Relaxed structures from a DFT study of Ti on Co's site at the basal ⟨a⟩ edge dislocation in Co (P63/mmc)

They can include metastable forms and reference structures, such as a clean host or a free molecule. Learned potentials proposed many of the starting structures, and made any amorphous part.

The defect in the dipole's cell (Co743Ti, net moment 1230.6 μB), relaxed in RPBE with the first 504 atoms held:
744
Lattice="39.1538 0 0 0.0682 24.4975 2.1788 0 0 8.7151" pbc="T T T"
Co 9.427 5.296 0.511
Co 12.111 5.293 0.528
Co 4.012 5.225 0.642
Co 6.728 5.303 0.561
Co 14.832 5.261 0.603
Co 19.924 0.987 0.742
Co 1.569 1.085 0.725
Co 17.309 1.12 0.718
Co 4.181 1.202 0.7
Co 14.694 1.227 0.691
Co 6.795 1.272 0.68
Co 9.428 1.291 0.673
Co 12.07 1.279 0.676
Co 25.227 4.828 0.71
Co 27.77 4.785 0.712
Co 30.311 4.782 0.713
Co 32.853 4.818 0.712
Co 22.678 4.904 0.705
Co 35.397 4.888 0.71
Co 20.113 5.01 0.694
Co 37.952 4.985 0.704
Co 1.378 5.101 0.686
Co 17.511 5.135 0.667
Co 27.724 0.73 0.791
Co 25.126 0.775 0.777
Co 22.529 0.862 0.76
Co 5.88 9.446 0.857
Co 10.704 9.447 0.927
Co 8.297 9.457 0.914
Co 13.114 9.45 0.887
Co 8.098 3.301 1.234
Co 10.758 3.294 1.22
Co 2.815 3.167 1.345
Co 16.056 3.208 1.316
Co 5.452 3.277 1.287
Co 13.414 3.287 1.257
Co 29.032 2.748 1.447
Co 23.881 2.838 1.432
Co 26.457 2.773 1.443
Co 31.605 2.765 1.446
Co 34.178 2.823 1.438
Co 21.295 2.939 1.408
Co 36.756 2.914 1.421
Co 0.197 3.033 1.391
Co 18.688 3.068 1.37
Co 26.546 6.84 1.409
Co 29.05 6.818 1.407
Co 31.555 6.834 1.409
Co 24.046 6.899 1.417
Co 34.058 6.886 1.416
Co 21.556 6.989 1.432
Co 36.555 6.968 1.428
Co 39.034 7.077 1.449
Co 24.162 10.996 1.392
Co 21.711 11.099 1.433
Co 21.816 15.221 1.413
Co 19.091 7.109 1.463
Co 2.326 7.209 1.496
Co 16.668 7.256 1.538
Co 19.27 11.233 1.478
Co 16.831 11.371 1.524
Co 19.377 15.364 1.459
Co 16.923 15.485 1.489
Co 7.018 15.61 1.521
Co 9.498 15.634 1.53
Co 11.977 15.621 1.527
Co 14.454 15.571 1.511
Co 4.726 7.351 1.606
Co 4.603 11.448 1.552
Co 7.053 11.51 1.598
Co 9.497 11.519 1.625
Co 11.937 11.513 1.614
Co 14.385 11.471 1.573
Co 7.105 7.394 1.748
Co 14.284 7.38 1.679
Co 9.499 7.357 1.81
Co 11.901 7.366 1.789
Co 8.084 5.301 2.708
Co 10.768 5.293 2.689
Co 13.466 5.29 2.739
Co 2.685 5.163 2.847
Co 16.184 5.202 2.819
Co 5.364 5.279 2.782
Co 24.104 8.946 2.848
Co 26.58 8.887 2.831
Co 24.179 13.047 2.793
Co 21.736 13.16 2.842
Co 21.909 17.282 2.842
Co 23.828 0.813 2.948
Co 21.228 0.921 2.93
Co 0.264 1.021 2.915
Co 2.875 1.147 2.892
Co 18.617 1.054 2.909
Co 5.487 1.244 2.867
Co 16.001 1.18 2.883
Co 8.109 1.286 2.854
Co 10.75 1.288 2.852
Co 13.384 1.26 2.861
Co 26.499 4.802 2.89
Co 29.041 4.779 2.891
Co 31.582 4.795 2.891
Co 34.124 4.849 2.89
Co 23.953 4.862 2.887
Co 36.673 4.933 2.886
Co 0.084 5.042 2.875
Co 21.398 4.954 2.88
Co 18.818 5.07 2.862
Co 21.639 9.041 2.872
Co 19.189 9.169 2.905
Co 2.234 9.27 2.934
Co 19.297 13.301 2.887
Co 16.854 13.429 2.932
Co 19.474 17.422 2.902
Co 17 17.535 2.927
Co 14.507 17.618 2.94
Co 6.996 17.656 2.944
Co 9.501 17.681 2.947
Co 12.005 17.668 2.946
Co 17.234 21.588 2.938
Co 4.356 21.657 2.92
Co 6.929 21.723 2.91
Co 12.077 21.736 2.91
Co 14.652 21.68 2.919
Co 9.502 21.751 2.907
Co 26.424 0.747 2.964
Co 16.754 9.315 2.956
Co 4.665 9.403 2.997
Co 14.325 9.43 3.032
Co 4.591 13.5 2.958
Co 14.402 13.522 2.971
Co 7.047 13.562 2.987
Co 9.499 13.581 2.998
Co 11.949 13.57 2.994
Co 22.46 21.324 3.022
Co 19.834 21.465 2.972
Co 9.501 9.449 3.107
Co 7.091 9.462 3.068
Co 11.908 9.45 3.091
Co 6.774 3.299 3.437
Co 9.428 3.297 3.399
Co 12.088 3.293 3.412
Co 1.503 3.099 3.549
Co 17.375 3.14 3.523
Co 4.133 3.23 3.496
Co 14.736 3.26 3.465
Co 25.169 2.801 3.617
Co 27.744 2.755 3.625
Co 30.319 2.752 3.626
Co 32.892 2.789 3.622
Co 22.59 2.884 3.6
Co 35.466 2.864 3.609
Co 19.995 3.001 3.57
Co 38.051 2.971 3.586
Co 27.798 6.824 3.586
Co 30.302 6.821 3.586
Co 22.799 6.94 3.602
Co 25.295 6.865 3.591
Co 32.807 6.855 3.591
Co 35.308 6.923 3.6
Co 20.319 7.046 3.622
Co 37.798 7.02 3.615
Co 1.109 7.141 3.646
Co 22.936 11.042 3.591
Co 25.389 10.961 3.555
Co 20.49 11.164 3.634
Co 23.031 15.149 3.56
Co 20.598 15.294 3.617
Co 15.861 19.616 3.647
Co 5.689 19.667 3.643
Co 8.231 19.712 3.642
Co 10.772 19.718 3.642
Co 13.314 19.685 3.644
Co 21.213 23.411 3.63
Co 18.601 23.545 3.607
Co 3.012 23.633 3.595
Co 5.606 23.722 3.579
Co 13.402 23.739 3.573
Co 15.998 23.662 3.589
Co 8.2 23.768 3.565
Co 10.802 23.773 3.561
Co 17.873 7.18 3.671
Co 3.531 7.281 3.721
Co 18.051 11.304 3.68
Co 3.38 11.396 3.708
Co 15.61 11.429 3.727
Co 18.152 15.428 3.654
Co 15.69 15.533 3.68
Co 5.779 15.585 3.692
Co 8.258 15.627 3.706
Co 10.738 15.632 3.709
Co 13.216 15.601 3.699
Co 23.664 19.266 3.73
Co 21.01 19.397 3.677
Co 18.421 19.517 3.656
Co 23.829 23.294 3.657
Co 15.473 7.331 3.782
Co 5.828 11.487 3.755
Co 8.277 11.519 3.794
Co 10.717 11.517 3.803
Co 13.16 11.499 3.775
Co 5.916 7.396 3.861
Co 13.095 7.382 3.925
Co 8.299 7.373 3.97
Co 10.701 7.354 3.988
Co 6.728 5.302 4.919
Co 9.427 5.296 4.868
Co 12.111 5.294 4.886
Co 14.694 1.227 5.049
Co 6.795 1.272 5.037
Co 9.428 1.291 5.031
Co 12.07 1.279 5.034
Co 1.378 5.101 5.043
Co 17.511 5.135 5.024
Co 4.011 5.226 4.999
Co 14.831 5.261 4.96
Co 25.342 8.911 5.017
Co 27.82 8.871 5.004
Co 22.87 8.989 5.038
Co 22.956 13.097 4.997
Co 20.517 13.23 5.044
Co 23.109 17.205 4.966
Co 27.724 0.73 5.149
Co 25.126 0.775 5.135
Co 22.529 0.862 5.118
Co 19.924 0.987 5.099
Co 1.569 1.085 5.083
Co 17.309 1.12 5.075
Co 4.181 1.202 5.058
Co 25.227 4.828 5.067
Co 27.77 4.785 5.07
Co 30.311 4.782 5.07
Co 32.853 4.818 5.07
Co 22.678 4.904 5.063
Co 35.397 4.888 5.068
Co 20.113 5.01 5.052
Co 37.952 4.985 5.061
Co 20.412 9.102 5.065
Co 1.014 9.201 5.09
Co 17.97 9.241 5.106
Co 3.45 9.34 5.14
Co 18.077 13.368 5.088
Co 15.628 13.481 5.131
Co 20.697 17.355 5.057
Co 18.241 17.482 5.096
Co 5.744 17.63 5.119
Co 13.257 17.647 5.123
Co 15.755 17.58 5.113
Co 8.248 17.673 5.125
Co 10.753 17.679 5.126
Co 18.531 21.53 5.132
Co 15.941 21.639 5.106
Co 5.642 21.695 5.093
Co 8.215 21.742 5.087
Co 10.789 21.749 5.087
Co 13.364 21.713 5.092
Co 5.88 9.446 5.214
Co 15.539 9.382 5.171
Co 13.114 9.45 5.245
Co 5.819 13.536 5.153
Co 8.274 13.576 5.174
Co 10.724 13.579 5.176
Co 13.175 13.552 5.164
Co 23.78 21.263 5.231
Co 21.144 21.395 5.174
Co 10.704 9.447 5.285
Co 8.297 9.457 5.272
Co 5.452 3.278 5.645
Co 8.099 3.301 5.591
Co 10.759 3.294 5.577
Co 13.414 3.287 5.615
Co 0.197 3.033 5.748
Co 18.688 3.068 5.727
Co 2.815 3.167 5.703
Co 16.056 3.208 5.674
Co 24.162 10.996 5.749
Co 6.902 23.75 5.75
Co 9.5 23.775 5.739
Co 12.103 23.761 5.744
Co 29.031 2.748 5.805
Co 23.881 2.838 5.789
Co 26.457 2.773 5.801
Co 31.605 2.765 5.803
Co 34.178 2.823 5.795
Co 21.295 2.939 5.766
Co 36.756 2.914 5.778
Co 26.546 6.84 5.767
Co 29.05 6.818 5.765
Co 31.555 6.834 5.767
Co 24.046 6.899 5.774
Co 34.058 6.886 5.774
Co 21.556 6.989 5.789
Co 36.555 6.968 5.786
Co 19.091 7.109 5.82
Co 39.034 7.077 5.806
Co 21.711 11.099 5.791
Co 19.27 11.233 5.835
Co 21.816 15.221 5.771
Co 19.377 15.364 5.816
Co 16.923 15.485 5.847
Co 19.71 19.459 5.843
Co 17.138 19.57 5.829
Co 6.96 19.694 5.821
Co 9.501 19.72 5.82
Co 12.043 19.706 5.822
Co 14.587 19.655 5.824
Co 22.522 23.348 5.822
Co 25.137 23.254 5.847
Co 19.906 23.478 5.797
Co 17.298 23.608 5.777
Co 4.309 23.683 5.766
Co 14.7 23.706 5.76
Co 2.326 7.209 5.854
Co 16.668 7.256 5.895
Co 4.603 11.448 5.91
Co 16.831 11.371 5.882
Co 14.385 11.471 5.93
Co 7.018 15.61 5.879
Co 9.498 15.634 5.888
Co 11.977 15.621 5.884
Co 14.454 15.571 5.869
Co 22.325 19.331 5.877
Co 4.726 7.352 5.964
Co 14.284 7.38 6.036
Co 7.053 11.51 5.956
Co 9.497 11.519 5.982
Co 11.937 11.513 5.972
Co 7.105 7.393 6.106
Co 11.901 7.366 6.147
Co 9.498 7.357 6.167
Co 10.768 5.293 7.047
Co 5.364 5.28 7.14
Co 8.084 5.301 7.065
Co 13.467 5.29 7.097
Co 2.875 1.147 7.249
Co 5.487 1.244 7.225
Co 16.001 1.18 7.24
Co 8.109 1.286 7.211
Co 10.75 1.288 7.21
Co 13.385 1.26 7.218
Co 26.499 4.802 7.247
Co 29.041 4.779 7.249
Co 31.582 4.795 7.249
Co 34.124 4.849 7.248
Co 23.953 4.862 7.244
Co 36.673 4.933 7.244
Co 0.084 5.042 7.233
Co 21.398 4.954 7.237
Co 18.818 5.07 7.22
Co 2.685 5.163 7.205
Co 16.184 5.202 7.176
Co 24.104 8.946 7.205
Co 26.58 8.887 7.188
Co 21.639 9.041 7.229
Co 24.179 13.047 7.151
Co 21.736 13.16 7.199
Co 19.297 13.3 7.245
Co 21.909 17.282 7.2
Co 26.424 0.747 7.322
Co 23.828 0.813 7.305
Co 21.228 0.921 7.288
Co 0.264 1.021 7.273
Co 18.617 1.054 7.266
Co 19.189 9.169 7.262
Co 2.234 9.27 7.291
Co 16.754 9.314 7.314
Co 16.854 13.429 7.289
Co 4.591 13.5 7.315
Co 14.402 13.522 7.328
Co 7.047 13.562 7.345
Co 19.474 17.422 7.259
Co 17.001 17.535 7.285
Co 14.507 17.618 7.297
Co 6.996 17.656 7.302
Co 9.501 17.681 7.305
Co 12.005 17.668 7.304
Co 19.834 21.465 7.33
Co 17.234 21.588 7.296
Co 4.356 21.658 7.278
Co 6.929 21.723 7.268
Co 12.077 21.736 7.267
Co 14.652 21.68 7.276
Co 9.502 21.751 7.265
Co 4.665 9.403 7.354
Co 14.325 9.43 7.389
Co 7.091 9.461 7.426
Co 11.908 9.45 7.449
Co 9.499 13.581 7.356
Co 11.949 13.57 7.351
Co 22.461 21.324 7.38
Co 9.501 9.449 7.464
Co 6.773 3.299 7.794
Co 9.428 3.296 7.756
Co 12.088 3.293 7.769
Co 14.736 3.26 7.823
Co 19.995 3.001 7.927
Co 38.051 2.971 7.944
Co 1.503 3.099 7.906
Co 17.375 3.14 7.881
Co 4.133 3.23 7.853
Co 27.798 6.824 7.944
Co 30.302 6.821 7.944
Co 25.295 6.865 7.948
Co 32.807 6.855 7.948
Co 22.936 11.042 7.948
Co 25.389 10.961 7.912
Co 23.031 15.149 7.917
Co 5.605 23.722 7.937
Co 13.402 23.739 7.93
Co 15.998 23.662 7.947
Co 8.2 23.768 7.922
Co 10.802 23.773 7.919
Co 25.169 2.801 7.975
Co 27.744 2.755 7.982
Co 30.319 2.752 7.983
Co 32.892 2.789 7.979
Co 22.59 2.884 7.958
Co 35.466 2.864 7.967
Co 22.799 6.94 7.959
Co 35.308 6.923 7.958
Co 20.319 7.046 7.98
Co 37.798 7.02 7.973
Co 1.109 7.141 8.003
Co 17.873 7.18 8.028
Co 20.49 11.164 7.992
Co 18.051 11.304 8.037
Co 20.598 15.294 7.975
Co 18.152 15.428 8.011
Co 15.69 15.532 8.037
Co 5.779 15.585 8.049
Co 21.01 19.397 8.035
Co 18.421 19.517 8.013
Co 15.861 19.616 8.005
Co 5.689 19.667 8
Co 8.231 19.712 7.999
Co 10.772 19.718 8
Co 13.314 19.685 8.001
Co 23.829 23.294 8.014
Co 21.214 23.411 7.987
Co 18.601 23.545 7.965
Co 3.012 23.633 7.953
Co 3.531 7.281 8.078
Co 15.473 7.33 8.139
Co 3.38 11.396 8.066
Co 15.61 11.429 8.085
Co 5.828 11.487 8.112
Co 13.16 11.5 8.132
Co 8.258 15.627 8.063
Co 10.738 15.632 8.067
Co 13.216 15.601 8.056
Co 23.664 19.265 8.088
Co 5.916 7.397 8.218
Co 8.276 11.519 8.152
Co 10.717 11.517 8.16
Co 8.298 7.372 8.327
Co 10.701 7.354 8.346
Co 13.095 7.382 8.282
Co 23.109 17.205 9.323
Co 25.342 8.911 9.374
Co 27.82 8.871 9.362
Co 22.87 8.989 9.395
Co 20.412 9.102 9.423
Co 1.014 9.201 9.448
Co 22.956 13.097 9.354
Co 20.517 13.23 9.401
Co 18.077 13.368 9.446
Co 20.697 17.355 9.415
Co 5.642 21.695 9.45
Co 8.215 21.742 9.444
Co 10.789 21.749 9.444
Co 13.364 21.713 9.449
Co 17.97 9.241 9.464
Co 3.45 9.34 9.498
Co 15.539 9.382 9.529
Co 5.819 13.536 9.511
Co 15.628 13.481 9.489
Co 8.274 13.576 9.531
Co 10.724 13.579 9.534
Co 13.175 13.551 9.521
Co 18.241 17.482 9.453
Co 5.744 17.63 9.477
Co 13.257 17.647 9.48
Co 15.755 17.58 9.471
Co 8.248 17.673 9.482
Co 10.753 17.679 9.484
Co 21.144 21.395 9.532
Co 18.531 21.53 9.49
Co 15.941 21.639 9.463
Co 23.78 21.263 9.588
Co 17.298 23.608 10.134
Co 4.309 23.683 10.124
Co 6.902 23.75 10.108
Co 14.7 23.706 10.117
Co 9.5 23.776 10.097
Co 12.103 23.761 10.102
Co 22.325 19.33 10.234
Co 19.71 19.459 10.2
Co 17.138 19.57 10.187
Co 6.96 19.694 10.178
Co 9.501 19.72 10.178
Co 12.043 19.706 10.179
Co 14.587 19.655 10.181
Co 22.522 23.348 10.18
Co 25.137 23.254 10.204
Co 19.906 23.478 10.154
Co 38.116 0.958 0.746
Co 30.325 0.729 0.793
Co 32.923 0.764 0.78
Co 35.517 0.843 0.764
Co 24.246 15.088 1.342
Co 26.615 10.937 1.364
Co 29.066 10.919 1.355
Co 31.516 10.924 1.361
Co 33.972 10.976 1.385
Co 36.427 11.068 1.425
Co 36.319 15.206 1.415
Co 38.872 11.198 1.465
Co 2.159 11.332 1.507
Co 38.773 15.328 1.452
Co 2.074 15.453 1.482
Co 4.542 15.549 1.504
Co 29.054 17.146 2.54
Co 26.668 17.123 2.583
Co 31.428 17.117 2.572
Co 26.628 12.99 2.747
Co 29.068 12.98 2.728
Co 31.508 12.976 2.741
Co 24.294 17.137 2.714
Ti 33.87 17.164 2.686
Co 29.058 8.864 2.823
Co 31.538 8.879 2.829
Co 34.017 8.929 2.845
Co 33.965 13.032 2.785
Co 36.416 13.122 2.83
Co 36.296 17.25 2.845
Co 36.816 0.898 2.935
Co 36.489 9.016 2.867
Co 38.946 9.133 2.893
Co 38.853 13.262 2.877
Co 2.141 13.395 2.918
Co 38.704 17.39 2.898
Co 2.01 17.506 2.923
Co 4.497 17.596 2.936
Co 1.775 21.558 2.942
Co 29.024 0.725 2.972
Co 31.625 0.741 2.966
Co 34.219 0.798 2.951
Co 35.712 21.314 3.018
Co 38.331 21.436 2.975
Co 25.1 21.222 3.081
Co 27.75 21.205 3.126
Co 30.414 21.199 3.128
Co 33.063 21.218 3.085
Co 27.869 15.048 3.433
Co 30.276 15.047 3.428
Co 27.841 10.923 3.537
Co 30.289 10.918 3.536
Co 32.744 10.948 3.549
Co 32.682 15.002 3.487
Co 25.458 15.053 3.483
Co 35.2 11.017 3.583
Co 37.652 11.13 3.625
Co 35.14 15.083 3.566
Co 37.565 15.257 3.611
Co 0.852 15.393 3.649
Co 3.144 19.591 3.647
Co 36.958 23.388 3.637
Co 0.412 23.513 3.615
Co 0.941 11.264 3.665
Co 3.309 15.505 3.673
Co 37.152 19.375 3.68
Co 0.587 19.488 3.658
Co 26.447 23.228 3.675
Co 29.085 23.208 3.681
Co 31.722 23.222 3.676
Co 34.345 23.281 3.659
Co 26.389 19.204 3.81
Co 29.078 19.205 3.841
Co 31.793 19.181 3.801
Co 34.515 19.308 3.762
Co 27.87 17.139 4.731
Co 30.273 17.134 4.725
Co 25.486 17.111 4.817
Co 32.655 17.084 4.848
Co 25.404 13.011 4.948
Co 27.849 12.982 4.912
Co 30.289 12.978 4.909
Co 32.737 12.989 4.947
Co 30.298 8.866 5.003
Co 32.778 8.9 5.015
Co 35.255 8.968 5.034
Co 35.189 13.062 4.994
Co 37.631 13.194 5.033
Co 35.075 17.188 4.989
Co 37.479 17.324 5.049
Co 30.325 0.727 5.148
Co 32.923 0.764 5.137
Co 35.516 0.842 5.122
Co 38.115 0.956 5.104
Co 37.72 9.07 5.058
Co 0.918 13.331 5.078
Co 3.365 13.451 5.117
Co 0.772 17.451 5.093
Co 3.25 17.555 5.109
Co 0.477 21.499 5.137
Co 3.067 21.612 5.109
Co 34.382 21.262 5.247
Co 37.019 21.37 5.177
Co 26.422 21.207 5.286
Co 29.079 21.204 5.309
Co 31.739 21.195 5.285
Co 26.666 15.046 5.632
Co 31.479 15.032 5.63
Co 29.074 15.05 5.603
Co 26.615 10.936 5.722
Co 29.064 10.918 5.714
Co 31.514 10.926 5.718
Co 33.972 10.971 5.742
Co 24.245 15.088 5.699
Co 33.91 15.07 5.676
Co 36.429 11.067 5.782
Co 38.874 11.197 5.824
Co 36.345 15.191 5.759
Co 38.779 15.329 5.812
Co 2.077 15.453 5.841
Co 38.449 19.43 5.847
Co 1.867 19.542 5.831
Co 4.417 19.633 5.823
Co 33.03 23.244 5.847
Co 35.652 23.329 5.827
Co 38.263 23.448 5.805
Co 1.713 23.575 5.783
Co 2.161 11.332 5.865
Co 4.542 15.549 5.862
Co 25.024 19.218 5.949
Co 33.136 19.204 5.947
Co 35.839 19.313 5.889
Co 27.764 23.214 5.858
Co 30.406 23.21 5.856
Co 27.736 19.206 6.012
Co 30.416 19.201 6.005
Co 26.675 17.124 6.939
Co 29.072 17.144 6.898
Co 31.468 17.118 6.941
Co 26.628 12.99 7.105
Co 29.07 12.981 7.085
Co 31.51 12.978 7.102
Co 33.962 13.025 7.144
Co 24.298 17.137 7.071
Co 33.862 17.111 7.052
Co 29.059 8.865 7.181
Co 31.538 8.879 7.187
Co 34.017 8.928 7.203
Co 36.489 9.016 7.224
Co 36.412 13.125 7.189
Co 38.85 13.265 7.236
Co 36.267 17.248 7.174
Co 29.023 0.727 7.33
Co 31.624 0.741 7.323
Co 34.219 0.798 7.307
Co 36.816 0.897 7.291
Co 38.946 9.134 7.251
Co 2.14 13.395 7.276
Co 38.691 17.389 7.254
Co 2.006 17.506 7.281
Co 4.496 17.596 7.294
Co 38.326 21.431 7.335
Co 1.773 21.558 7.3
Co 25.099 21.222 7.438
Co 33.057 21.21 7.443
Co 35.703 21.302 7.387
Co 27.748 21.206 7.482
Co 30.402 21.207 7.477
Co 27.872 15.05 7.789
Co 30.28 15.045 7.793
Co 32.693 15.042 7.824
Co 25.459 15.054 7.841
Co 27.841 10.924 7.894
Co 30.29 10.92 7.894
Co 32.744 10.945 7.905
Co 35.2 11.018 7.938
Co 35.124 15.114 7.893
Co 37.651 11.132 7.983
Co 0.94 11.265 8.022
Co 37.554 15.259 7.972
Co 0.847 15.395 8.006
Co 3.307 15.505 8.031
Co 37.14 19.365 8.045
Co 0.582 19.486 8.015
Co 3.143 19.59 8.005
Co 26.447 23.228 8.033
Co 29.083 23.211 8.039
Co 31.721 23.224 8.032
Co 34.34 23.277 8.015
Co 36.956 23.383 7.995
Co 0.411 23.511 7.972
Co 34.478 19.247 8.086
Co 26.384 19.205 8.165
Co 29.069 19.207 8.198
Co 31.735 19.21 8.156
Co 27.867 17.139 9.085
Co 30.269 17.14 9.087
Co 32.649 17.12 9.117
Co 25.486 17.111 9.175
Co 25.405 13.011 9.305
Co 27.85 12.983 9.269
Co 30.29 12.984 9.27
Co 32.732 12.99 9.297
Co 35.194 13.063 9.342
Co 35.068 17.172 9.257
Co 30.298 8.866 9.361
Co 32.778 8.899 9.372
Co 35.254 8.969 9.391
Co 37.719 9.071 9.415
Co 37.629 13.202 9.394
Co 0.917 13.332 9.434
Co 37.471 17.321 9.408
Co 0.768 17.45 9.448
Co 3.364 13.452 9.475
Co 3.248 17.554 9.466
Co 37.016 21.36 9.538
Co 0.475 21.497 9.494
Co 3.066 21.611 9.466
Co 26.422 21.207 9.643
Co 31.72 21.223 9.638
Co 34.389 21.254 9.587
Co 29.076 21.207 9.669
Co 26.67 15.046 9.989
Co 33.905 15.027 10.019
Co 29.08 15.051 9.961
Co 31.503 15.057 9.987
Co 1.712 23.574 10.14
Co 35.801 19.286 10.25
Co 38.442 19.427 10.204
Co 1.865 19.541 10.187
Co 4.417 19.632 10.181
Co 27.762 23.215 10.216
Co 30.4 23.217 10.22
Co 33.035 23.245 10.205
Co 35.65 23.331 10.182
Co 38.26 23.445 10.161
Co 25.025 19.217 10.308
Co 33.078 19.273 10.272
Co 27.73 19.206 10.369
Co 30.414 19.209 10.369
